Relaxed structures from a DFT study of the midpoint of the slip by 1/3[1-100] on (0001) in a random hcp Ru0.833Ta0.167 alloy

They can include metastable forms and reference structures, such as a clean host or a free molecule. Learned potentials proposed many of the starting structures, and made any amorphous part.

The alloy (Ru60Ta12), relaxed in r2SCAN with the slip held at 50% of its length:
72
Lattice="8.2287 -4.7508 0 0 9.5017 0 0.6857 0.3959 13.2049" pbc="T T T"
Ta 4.181 5.542 1.04
Ru 5.531 -1.564 1.056
Ru 1.371 0.842 1.139
Ru 4.076 0.777 1.071
Ru 6.838 0.756 1.073
Ru 5.476 3.188 1.054
Ru 8.13 3.155 1.128
Ru 6.881 5.535 1.051
Ta 2.523 7.933 1.064
Ru 8.215 -1.609 1.156
Ru 2.752 3.144 1.179
Ru 1.316 5.518 1.163
Ta 4.178 -0.849 3.165
Ru 6.856 4.001 3.248
Ru 8.232 -3.149 3.306
Ru 6.889 -0.788 3.253
Ru 2.732 1.572 3.308
Ru 8.27 1.62 3.287
Ta 5.553 1.666 3.256
Ru 1.377 3.958 3.272
Ru 4.08 3.965 3.316
Ru 2.76 6.334 3.289
Ru 5.52 6.293 3.274
Ru 1.303 8.767 3.296
Ru 8.248 -1.58 5.43
Ru 2.739 3.176 5.448
Ru 4.1 5.562 5.402
Ru 1.355 0.823 5.491
Ru 4.095 0.764 5.492
Ru 6.881 0.807 5.487
Ru 8.175 3.146 5.472
Ru 5.479 3.16 5.473
Ru 1.35 5.515 5.492
Ru 6.86 5.5 5.483
Ta 2.579 7.914 5.462
Ta 5.566 -1.59 5.579
Ru 8.22 -3.16 7.597
Ru 6.912 -0.787 7.643
Ru 2.743 1.559 7.594
Ru 5.498 1.552 7.598
Ru 8.227 1.602 7.637
Ru 1.381 3.93 7.626
Ta 4.223 3.876 7.579
Ru 6.927 3.962 7.649
Ru 4.108 -0.785 7.721
Ru 5.485 6.317 7.665
Ru 1.397 8.703 7.674
Ta 2.704 6.287 7.882
Ru 8.241 -1.651 9.701
Ru 5.562 -1.575 9.708
Ru 6.8 0.782 9.745
Ru 4.083 0.897 9.727
Ru 6.848 5.508 9.722
Ru 5.56 3.137 9.813
Ru 8.252 3.114 9.817
Ta 1.277 0.704 9.902
Ru 1.236 5.516 9.917
Ru 2.83 7.94 9.91
Ta 2.737 3.299 9.991
Ru 4.208 5.574 9.96
Ta 4.799 -0.377 11.948
Ru 6.213 -2.811 12.043
Ta 7.729 -0.359 12
Ru 4.801 4.29 12.122
Ru 7.489 4.384 12.123
Ru 3.361 6.698 12.122
Ru 2.05 -0.362 12.201
Ru 0.696 2.026 12.214
Ru 3.371 1.986 12.206
Ru 6.156 1.992 12.157
Ru 0.712 6.804 12.219
Ru 2.074 4.409 12.327

The alloy (Ru60Ta12), relaxed in r2SCAN with the slip held at 50% of its length:
72
Lattice="8.2283 -4.7506 0 0 9.5013 0 -0.6857 -0.3959 13.1808" pbc="T T T"
Ru 2.064 7.539 1.144
Ru 0.776 0.431 1.165
Ru 6.047 0.387 1.242
Ru 7.389 2.706 1.204
Ru 0.726 5.227 1.218
Ta 7.625 -1.993 1.326
Ru 2.123 2.792 1.271
Ru 6.222 5.069 1.285
Ru 3.437 5.152 1.275
Ta 4.639 -1.994 1.369
Ru 3.41 0.503 1.374
Ru 4.802 2.749 1.369
Ta 0.689 8.275 3.229
Ru 7.555 -3.608 3.389
Ta 7.506 0.998 3.383
Ru 2.023 1.18 3.435
Ru 6.176 3.555 3.446
Ru 2.108 5.958 3.401
Ru 6.117 -1.237 3.465
Ru 3.409 -1.145 3.463
Ru 4.769 1.194 3.458
Ru 0.779 3.56 3.455
Ru 3.422 3.576 3.457
Ru 4.825 5.886 3.468
Ta 7.571 -1.872 5.502
Ru 4.764 -2.005 5.603
Ru 3.458 0.369 5.598
Ru 6.171 0.437 5.638
Ru 2.106 2.776 5.629
Ru 4.829 2.83 5.554
Ru 7.525 2.766 5.634
Ru 0.725 5.23 5.634
Ru 3.42 5.162 5.575
Ru 6.166 5.151 5.63
Ru 2.052 7.516 5.646
Ta 0.736 0.364 5.699
Ru 3.382 -1.187 7.747
Ta 4.728 1.327 7.73
Ru 3.43 3.611 7.744
Ru 7.521 -3.551 7.82
Ru 2.024 1.208 7.797
Ru 7.587 1.191 7.775
Ru 0.692 3.566 7.752
Ru 6.212 3.59 7.795
Ru 2.056 5.948 7.822
Ru 4.802 5.899 7.78
Ru 0.699 8.285 7.848
Ta 6.111 -1.197 7.929
Ru 0.678 0.384 9.949
Ru 7.545 2.772 9.918
Ru 0.676 5.127 9.946
Ru 3.401 5.156 9.919
Ru 4.768 -2.05 9.981
Ru 7.575 -2.003 9.997
Ru 6.197 0.465 9.978
Ta 2.074 2.797 10.014
Ru 4.822 2.827 9.997
Ru 6.161 5.152 9.951
Ru 2.053 7.486 9.969
Ta 3.512 0.263 10.19
Ta 6.179 -1.046 12.05
Ru 6.276 3.535 12.043
Ru 0.659 8.327 12.027
Ru 7.527 -3.603 12.057
Ru 2.038 5.901 12.079
Ru -0.619 5.991 12.142
Ru 1.966 1.13 12.203
Ru 4.82 1.346 12.193
Ru 0.674 3.546 12.229
Ru 3.456 3.53 12.177
Ta 4.779 5.798 12.165
Ru 3.368 -1.232 12.281

The alloy (Ru60Ta12), relaxed in r2SCAN with the slip held at 50% of its length:
72
Lattice="8.2283 -4.7506 0 0 9.5013 0 0 -0.7918 13.1967" pbc="T T T"
Ru 2.734 -1.61 1.027
Ru 6.808 -3.856 1.11
Ru 1.386 0.724 1.107
Ru 6.851 0.657 1.111
Ru 4.121 0.885 1.079
Ru 2.793 3.161 1.057
Ru 5.543 3.227 1.128
Ru 8.154 3.19 1.054
Ru 4.046 5.497 1.15
Ru 1.382 5.608 1.137
Ta 0.135 3.099 1.224
Ta 5.308 -1.514 1.335
Ta 1.409 7.888 3.256
Ru 8.213 -3.984 3.384
Ru 6.809 -1.619 3.417
Ta 8.176 0.641 3.432
Ru 2.736 0.717 3.43
Ru 1.507 3.184 3.432
Ru 5.391 0.825 3.457
Ru 4.143 3.191 3.455
Ru 6.873 3.16 3.466
Ru 2.801 5.547 3.505
Ru 5.473 5.49 3.475
Ru 4.078 -1.598 3.568
Ru 5.523 2.415 5.549
Ta 0.026 2.479 5.466
Ru 5.493 -2.412 5.615
Ru 4.14 -0.019 5.58
Ru 6.858 0.053 5.613
Ru 2.782 2.37 5.599
Ru 6.854 4.735 5.595
Ru 1.395 4.829 5.641
Ru 4.113 4.76 5.606
Ru 2.716 7.136 5.641
Ta 1.412 -0.008 5.666
Ru 8.212 2.386 5.656
Ru 4.066 -1.596 7.726
Ta 5.412 0.945 7.711
Ru 1.372 3.167 7.726
Ru 4.12 3.209 7.699
Ru 8.202 -3.949 7.801
Ru 2.704 0.806 7.788
Ru 6.902 3.186 7.785
Ru 5.499 5.492 7.754
Ru 0.046 5.56 7.771
Ru 2.729 5.558 7.8
Ru 1.376 7.895 7.843
Ta 6.815 -1.582 7.911
Ru 5.456 -2.445 9.932
Ta 2.755 2.433 9.943
Ru 4.089 4.759 9.918
Ru 1.364 -0.01 9.958
Ru 6.879 0.076 9.976
Ru 0.049 2.337 9.975
Ru 5.523 2.417 10.011
Ru 8.21 2.375 10.002
Ru 6.872 4.726 9.965
Ru 1.351 4.76 9.965
Ru 2.728 7.085 9.971
Ta 4.187 -0.138 10.099
Ta 6.851 -1.521 11.992
Ru 0.029 0.784 12.103
Ta 5.443 5.429 12.115
Ru 2.734 5.53 12.15
Ru 1.374 7.928 12.112
Ru 4.107 -1.6 12.188
Ru 2.68 0.803 12.184
Ru 5.496 0.847 12.223
Ru 4.126 3.131 12.172
Ru 1.38 3.179 12.171
Ru 6.868 3.165 12.162
Ru 0.034 5.549 12.201

The alloy (Ru60Ta12), relaxed in r2SCAN with the slip held at 50% of its length:
72
Lattice="8.2283 -4.7506 0 0 9.5013 0 0.6857 -0.3959 13.1894" pbc="T T T"
Ru 6.861 -3.953 1.133
Ru 1.381 0.78 1.07
Ru 4.1 0.821 1.104
Ru 6.829 0.75 1.114
Ru 2.783 3.148 1.091
Ru 5.518 3.202 1.142
Ru 8.208 3.166 1.091
Ru 1.386 5.597 1.119
Ru 2.699 7.878 1.072
Ru 4.067 5.543 1.18
Ta 0.074 3.201 1.267
Ta 5.355 -1.567 1.361
Ru 2.718 1.609 3.199
Ru 5.416 1.58 3.234
Ta 1.355 8.669 3.216
Ru 8.238 -3.243 3.261
Ru 4.172 3.914 3.26
Ru 1.541 3.988 3.294
Ru 6.903 3.954 3.273
Ru 2.754 6.327 3.298
Ru 4.047 -0.679 3.364
Ta 8.114 1.416 3.351
Ru 5.515 6.237 3.354
Ru 6.834 -0.829 3.471
Ta 0.648 2.835 5.419
Ru 6.156 2.865 5.542
Ru 7.529 -4.345 5.628
Ta 2.228 0.37 5.635
Ru 4.924 0.377 5.575
Ru 3.404 2.823 5.59
Ru 4.792 5.17 5.646
Ru 0.654 7.535 5.621
Ru 3.421 7.507 5.638
Ru 6.089 -2.015 5.66
Ru 2.071 5.253 5.656
Ru 7.607 0.349 5.764
Ru 4.737 -1.181 7.748
Ru 3.396 1.211 7.741
Ta 6.109 1.345 7.698
Ru 2.036 3.554 7.717
Ru 4.787 3.587 7.705
Ru 7.571 3.583 7.746
Ru 0.668 1.197 7.777
Ru 3.429 5.94 7.789
Ru 6.193 5.888 7.755
Ru 0.76 5.97 7.786
Ru 2.057 8.29 7.826
Ta 7.5 -1.192 7.917
Ru 6.143 -2.059 9.924
Ru 2.051 0.395 9.93
Ta 3.437 2.834 9.922
Ru 2.042 5.144 9.944
Ru 7.566 5.121 9.926
Ru 4.782 5.157 9.885
Ru 3.406 7.483 9.949
Ru 7.565 0.479 9.952
Ru 0.736 2.733 9.972
Ru 6.19 2.815 9.98
Ru 0.677 7.527 9.96
Ta 4.867 0.249 10.097
Ta 7.525 -1.105 11.969
Ru 2.059 -1.169 12.124
Ru 0.709 1.186 12.105
Ru 3.389 1.193 12.14
Ru 7.557 3.541 12.136
Ta 6.148 5.823 12.135
Ru 3.401 5.932 12.116
Ru 4.796 -1.241 12.209
Ru 6.151 1.252 12.196
Ru 4.816 3.544 12.198
Ru 2.073 3.574 12.177
Ru 0.726 5.944 12.184

The alloy (Ru60Ta12), relaxed in r2SCAN with the slip held at 50% of its length:
72
Lattice="8.2283 -4.7506 0 0 9.5013 0 -0.6857 0.3959 13.1801" pbc="T T T"
Ru 1.378 0.788 1.089
Ru 4.107 0.837 1.132
Ru 6.838 0.785 1.082
Ru 2.767 3.148 1.104
Ru 1.387 5.599 1.11
Ru -0.024 7.921 1.065
Ru 2.693 7.882 1.102
Ta 0.06 3.176 1.24
Ru 5.509 3.194 1.176
Ru 4.086 5.533 1.16
Ru 6.868 5.519 1.158
Ta 5.363 -1.562 1.265
Ru 4.099 -0.752 3.318
Ru 0.01 1.547 3.343
Ru 2.712 1.563 3.312
Ru 5.471 1.592 3.253
Ru 1.454 3.935 3.316
Ru 4.117 3.946 3.283
Ru 6.869 3.955 3.3
Ru 2.782 6.315 3.284
Ru 5.506 6.294 3.339
Ta 1.375 8.674 3.255
Ru 6.793 -0.801 3.359
Ta -0.035 6.174 3.386
Ru 4.143 0.768 5.381
Ta -0.022 3.279 5.44
Ru 5.513 3.253 5.353
Ru 4.135 5.502 5.4
Ru 6.832 5.502 5.442
Ru 2.735 7.905 5.433
Ru 5.401 -1.604 5.473
Ru 2.779 3.199 5.461
Ru 1.486 5.627 5.474
Ru 6.832 0.858 5.623
Ru -0.014 7.941 5.552
Ta 1.475 0.747 5.702
Ta 4.704 2.167 7.566
Ru 7.535 -2.808 7.731
Ru 3.375 -0.439 7.709
Ru 0.72 4.412 7.71
Ta 6.139 -0.423 7.808
Ru 6.256 4.344 7.814
Ru 3.423 4.405 7.751
Ru 4.808 6.61 7.778
Ru 1.984 6.799 7.812
Ru 2.016 2.028 7.86
Ru 7.603 2.045 7.87
Ru 0.681 9.053 7.946
Ru 6.197 -3.567 9.912
Ru 4.794 -1.258 9.882
Ru 7.581 -1.231 9.935
Ru 6.169 1.254 9.905
Ta 2.071 3.607 9.927
Ru 3.388 5.956 9.882
Ta 3.522 1.047 10.005
Ru 0.67 1.187 9.974
Ru 4.832 3.597 9.966
Ru 7.526 3.572 9.997
Ru 0.658 5.918 9.954
Ru 2.057 8.294 9.993
Ta 6.177 -0.31 11.932
Ru 7.558 -2.771 12.1
Ru 0.697 -0.373 12.114
Ru 3.44 4.329 12.148
Ru 6.171 4.336 12.116
Ta 4.775 6.612 12.063
Ru 2.025 6.725 12.083
Ru 3.427 -0.428 12.172
Ru 2.031 1.975 12.162
Ru 4.769 2.038 12.164
Ru 7.575 1.982 12.16
Ru 0.706 4.359 12.158

The alloy (Ru60Ta12), relaxed in r2SCAN with the slip held at 50% of its length:
72
Lattice="8.2283 -4.7506 0 0 9.5013 0 0 0.7918 13.1834" pbc="T T T"
Ru 6.839 0.759 1.047
Ru 1.379 0.787 1.081
Ru 4.104 0.835 1.112
Ru 2.776 3.153 1.075
Ru 5.5 3.208 1.139
Ru 8.21 3.18 1.058
Ru 4.08 5.523 1.132
Ru 6.853 5.524 1.132
Ru 1.399 5.598 1.065
Ru 2.691 7.88 1.066
Ta 0.069 3.193 1.234
Ta 5.361 -1.57 1.271
Ta 1.399 8.685 3.235
Ru 8.226 -3.224 3.302
Ru 6.796 -0.813 3.333
Ru 4.099 -0.741 3.342
Ta 8.18 1.425 3.263
Ru 2.722 1.566 3.275
Ru 5.443 1.594 3.275
Ru 1.477 3.949 3.306
Ru 4.114 3.947 3.319
Ru 6.861 3.962 3.314
Ru 2.793 6.324 3.308
Ru 5.498 6.268 3.352
Ru 5.511 3.228 5.396
Ta 0.034 3.274 5.362
Ru 5.454 -1.605 5.497
Ru 4.13 0.768 5.462
Ru 6.847 0.849 5.503
Ru 2.826 3.144 5.49
Ru 8.187 3.171 5.532
Ru 4.107 5.543 5.472
Ru 6.85 5.544 5.512
Ru 1.4 5.618 5.478
Ru 2.746 7.921 5.508
Ta 1.429 0.77 5.69
Ru 1.401 3.963 7.514
Ru 4.012 -0.781 7.608
Ta 5.445 1.677 7.575
Ru 4.144 3.997 7.597
Ru 0.074 6.314 7.578
Ru 2.709 6.343 7.621
Ru 5.482 6.331 7.625
Ru 8.164 -3.068 7.687
Ru 6.888 4.007 7.653
Ru 1.361 8.596 7.728
Ta 6.825 -0.849 7.764
Ru 2.738 1.661 7.78
Ta 2.71 4.081 9.849
Ru 5.407 -0.808 9.889
Ru 6.923 1.631 9.85
Ru 0.069 3.882 9.94
Ru 4.112 6.332 9.902
Ru 6.898 -3.24 9.994
Ru 2.751 -0.818 10.004
Ru 1.326 1.509 9.99
Ru 5.551 3.959 9.976
Ru 8.196 3.986 10.022
Ru 1.38 6.337 9.987
Ta 4.14 1.525 10.11
Ta 6.848 0.105 11.896
Ru 1.376 0.007 12.12
Ru 0.009 2.38 12.095
Ru 2.697 2.375 12.132
Ru 1.379 4.749 12.117
Ru 4.121 4.71 12.118
Ru 6.848 4.724 12.134
Ta 5.464 7.017 12.052
Ru 0.028 7.138 12.131
Ru 2.74 7.124 12.085
Ru 4.135 -0.042 12.193
Ru 5.477 2.44 12.173

The alloy (Ru60Ta12), relaxed in r2SCAN with the slip held at 50% of its length:
72
Lattice="8.2283 -4.7506 0 0 9.5013 0 0.6857 0.3959 13.1903" pbc="T T T"
Ru 6.828 0.783 1.045
Ru 1.386 0.788 1.074
Ru 4.117 0.849 1.137
Ru 2.775 3.156 1.098
Ru 5.498 3.201 1.094
Ru 8.203 3.181 1.062
Ru 4.081 5.539 1.141
Ru 6.85 5.513 1.111
Ru 1.396 5.595 1.056
Ru 2.693 7.875 1.067
Ta 5.37 -1.586 1.247
Ta 0.063 3.173 1.174
Ta 1.391 8.672 3.192
Ru 8.23 -3.222 3.271
Ru 6.795 -0.811 3.323
Ru 4.095 -0.743 3.319
Ta 8.179 1.416 3.264
Ru 2.735 1.583 3.266
Ru 5.448 1.599 3.271
Ru 1.469 3.949 3.288
Ru 4.119 3.953 3.271
Ru 6.854 3.962 3.286
Ru 2.794 6.321 3.281
Ru 5.5 6.262 3.326
Ta 8.25 -1.474 5.341
Ru 5.514 3.218 5.401
Ru 5.446 -1.609 5.47
Ru 4.149 0.771 5.454
Ru 6.851 0.844 5.503
Ru 2.791 3.17 5.503
Ru 8.213 3.16 5.522
Ru 4.103 5.544 5.481
Ru 6.852 5.538 5.498
Ru 1.406 5.619 5.507
Ru 2.746 7.913 5.525
Ta 1.431 0.78 5.571
Ru 4.062 -0.788 7.635
Ru 8.281 1.597 7.636
Ta 5.404 1.709 7.594
Ru 1.373 3.963 7.623
Ru 4.133 4.006 7.603
Ru 6.888 3.97 7.629
Ru 5.484 6.301 7.622
Ru 8.197 -3.14 7.67
Ru 2.715 1.622 7.691
Ru 2.746 6.323 7.675
Ru 1.377 8.686 7.684
Ta 6.812 -0.809 7.779
Ru 6.891 5.49 9.732
Ru 5.455 -1.615 9.803
Ru 8.284 -1.643 9.825
Ru 1.375 0.785 9.799
Ru 6.832 0.906 9.759
Ta 2.775 3.228 9.841
Ru 8.243 3.19 9.785
Ru 1.361 5.553 9.757
Ru 4.134 5.58 9.798
Ru 2.703 7.836 9.789
Ru 5.519 3.216 9.86
Ta 4.12 0.602 10.04
Ta 7.574 -0.247 11.896
Ta 6.2 6.604 12.016
Ru 0.694 1.957 12.134
Ru 7.523 4.283 12.126
Ru 0.717 6.72 12.144
Ru 3.412 6.75 12.102
Ru 2.055 -0.364 12.15
Ru 3.383 1.982 12.193
Ru 6.064 2.024 12.164
Ru 4.788 4.341 12.153
Ru 2.059 4.37 12.197
Ru 4.881 -0.444 12.283
